Relaxed structures: Ta on AlGaAs2(110)

The contact is strained to fit the semiconductor's face, in one or more orientations, and the learned potential PET-MAD chose the terminations. DFT then relaxed each cell, with the semiconductor's middle held.

A periodic cell with two interfaces (Al19As43Ga19Ta48), relaxed in r2SCAN:
129
Lattice="4.0147 5.6667 0 -8.0294 5.6667 0 -0.0999 3.8727 39.1593" pbc="T T T"
Al -2.007 2.833 0
Al 2.007 2.833 0
As -4.015 4.245 0
As 0 4.245 0
Al -2.007 8.5 0
As -4.015 9.911 0
Ga -4.015 5.667 2.007
Ga 0 5.667 2.007
As -6.022 7.089 2.007
As -2.007 7.089 2.007
As 2.007 7.089 2.007
Ga -4.015 11.333 2.007
Al -2.007 2.833 4.015
As -4.015 4.245 4.015
As 0 4.245 4.015
Al -6.022 8.5 4.015
Al -2.007 8.5 4.015
As -4.015 9.911 4.015
Ga -4.015 5.667 6.022
Ga 0 5.667 6.022
As -6.022 7.089 6.022
As -2.007 7.089 6.022
As 2.007 7.089 6.022
Ga -4.015 11.333 6.022
Al -2.083 2.923 8.015
As 0.109 4.018 7.961
Al -1.979 8.552 8.035
As -4.072 4.376 8.078
Al -5.824 8.34 8.095
As -3.984 9.962 8.064
Ga -4.559 6.467 9.426
As -2.071 6.853 9.825
Ga -0.055 5.257 9.996
As 1.744 7.18 9.987
Ga -4.111 11.52 10.062
Al -0.354 7.208 11.609
As 0.368 2.404 11.849
As -2.423 4.299 11.897
As -5.068 6.183 11.881
As -2.999 9.036 11.945
As 2.308 5.162 12.006
Ta -0.059 4.739 12.906
Ta 2.023 7.61 12.889
Ta -2.708 6.661 12.972
Ta -5.344 8.516 13.044
Ta -3.371 11.39 12.97
Ta -0.69 9.546 13.08
Ta -0.34 7.117 14.493
Ta 0.308 2.407 14.663
Ta -2.356 4.291 14.666
Ta 2.326 5.25 14.71
Ta -5.014 6.184 14.687
Ta -3.023 9.009 14.707
Ta -0.033 4.772 16.189
Ta -2.666 6.646 16.232
Ta 1.978 7.606 16.227
Ta -5.37 8.542 16.244
Ta -0.663 9.477 16.23
Ta -3.356 11.383 16.251
Ta 0.32 2.397 17.84
Ta -2.338 4.291 17.828
Ta 2.313 5.246 17.797
Ta -0.345 7.116 17.832
Ta -3.011 9.01 17.846
Ta -5.029 6.181 17.868
Ta 0.002 4.763 19.444
Ta -2.677 6.663 19.43
Ta 1.985 7.584 19.443
Ta -5.383 8.53 19.432
Ta -0.684 9.471 19.427
Ta -3.35 11.386 19.441
Ta -2.358 4.306 21.041
Ta -5.034 6.173 21.031
Ta -7.706 8.066 21.036
Ta -5.699 10.893 21.045
Ta -0.361 7.123 21.067
Ta -3.04 9.022 21.051
Ta -2.705 6.658 22.598
Ta 1.984 7.582 22.593
Ta -5.376 8.544 22.637
Ta -3.368 11.368 22.631
Ta -0.011 4.785 22.651
Ta -0.696 9.48 22.661
Ta -2.328 4.313 24.21
Ta -5.059 6.199 24.218
Ta -0.37 7.123 24.246
Ta -3.083 8.999 24.219
Ta -7.697 8.068 24.256
Ta -5.697 10.897 24.309
As 2.052 7.671 25.337
As -2.758 6.626 25.372
Ga -0.69 9.532 25.441
As -0.033 4.738 25.465
As -5.388 8.53 25.5
As -3.346 11.328 25.451
Al 1.095 6.266 27.113
Al -2.897 13.016 27.342
As -0.453 8.161 27.433
Al -2.705 7.309 27.776
Ga 0.063 3.576 28.94
Ga -3.887 9.329 28.932
As -5.998 10.803 29.046
As -2.119 11.174 29.005
As -2.01 5.278 29.067
Ga -0.078 9.753 29.255
Al -2.092 6.674 31.127
Al 1.913 6.664 31.074
As -4.089 8.139 31.143
As -0.1 8.129 31.123
Al -2.105 12.399 31.138
As -4.137 13.778 31.14
Ga -0.1 3.873 33.137
As -2.107 5.295 33.137
Ga -4.115 9.539 33.137
Ga -0.1 9.539 33.137
As -6.122 10.962 33.137
As -2.107 10.962 33.137
Al -2.107 6.706 35.145
Al 1.907 6.706 35.145
As -4.115 8.117 35.145
As -0.1 8.117 35.145
Al -2.107 12.373 35.145
As -4.115 13.784 35.145
Ga -0.1 3.873 37.152
As -2.107 5.295 37.152
Ga -4.115 9.539 37.152
Ga -0.1 9.539 37.152
As -6.122 10.962 37.152
As -2.107 10.962 37.152

A periodic cell with two interfaces (Al14As31Ga16Ta37), relaxed in r2SCAN:
98
Lattice="0 5.6667 0 -8.0294 0 0 -3.1686 -1.1225 44.7498" pbc="T T T"
Al -6.022 2.833 0
Al -2.007 2.833 0
As -4.015 4.245 0
As 0 4.245 0
Ga -8.029 0 2.007
Ga -4.015 0 2.007
As -6.022 1.422 2.007
As -2.007 1.422 2.007
Al -6.022 2.833 4.015
Al -2.007 2.833 4.015
As -8.029 4.245 4.015
As -4.015 4.245 4.015
Ga -8.029 0 6.022
Ga -4.015 0 6.022
As -6.022 1.422 6.022
As -2.007 1.422 6.022
Al -6.008 2.863 8.01
As -8.042 4.237 8.015
As -3.981 4.241 8.021
Al -2 2.8 8.066
As -5.99 1.371 9.943
Ga -8.005 0.029 9.984
Ga -4 -0.006 10.022
As -1.994 1.427 10.138
As -7.905 4.229 11.913
Al -6.045 2.698 11.952
As -4.104 4.19 11.971
Al -1.979 3.001 12.073
As -6.567 1.775 14.196
Ga -7.203 4.929 14.154
Ga -4.471 4.842 14.308
As -1.861 0.064 14.532
As -2.032 2.782 14.55
Ta -5.87 0.179 16.327
Ta -5.859 3.017 16.318
Ta -8.469 1.97 16.393
Ta -3.24 1.124 16.514
Ta -3.223 3.943 16.525
Ta -8.508 4.784 16.543
Ta -1.846 0.132 18.82
Ta -7.196 1.074 18.759
Ta -4.515 2.05 18.797
Ta -1.815 2.952 18.786
Ta -7.179 3.897 18.797
Ta -4.532 4.892 18.803
Ta -5.846 2.957 21.143
Ta -8.519 4.86 21.148
Ta -5.862 0.125 21.163
Ta -3.178 1.079 21.189
Ta -8.516 2.029 21.163
Ta -3.173 3.904 21.185
Ta -1.852 0.142 23.546
Ta -4.478 2.01 23.533
Ta -7.182 3.913 23.519
Ta -7.181 1.078 23.558
Ta -1.824 2.984 23.597
Ta -4.521 4.836 23.577
Ta -5.763 2.906 25.803
Ta -8.6 4.936 25.836
Ta -5.84 0.104 25.892
Ta -8.515 2.06 25.901
Ta -3.158 1.092 25.984
Ta -3.161 3.928 25.994
Ga -7.212 3.936 27.847
Ta -7.109 1.065 28.243
Ta -9.787 2.971 28.34
Ta -4.582 4.91 28.328
Ta -9.813 0.132 28.361
Ta -4.524 2.086 28.354
Ta -6.382 3.258 30.181
As -8.601 1.6 30.251
As -5.59 0.292 30.537
Ga -2.851 4.326 30.457
Ta -3.16 1.42 30.589
Al -9.195 1.726 32.731
Al -5.282 1.658 32.696
As -7.214 3.176 32.729
As -3.238 3.159 32.66
As -9.168 0.256 34.688
As -5.153 0.285 34.714
Ga -7.133 4.527 34.731
Ga -3.152 4.545 34.753
Al -9.182 1.688 36.702
Al -5.174 1.709 36.72
As -7.182 3.112 36.732
As -3.159 3.103 36.727
As -9.191 0.3 38.728
As -5.176 0.3 38.728
Ga -7.183 4.544 38.728
Ga -3.169 4.544 38.728
Al -9.191 1.711 40.735
Al -5.176 1.711 40.735
As -7.183 3.122 40.735
As -3.169 3.122 40.735
As -9.191 0.3 42.742
As -5.176 0.3 42.742
Ga -7.183 4.544 42.742
Ga -3.169 4.544 42.742
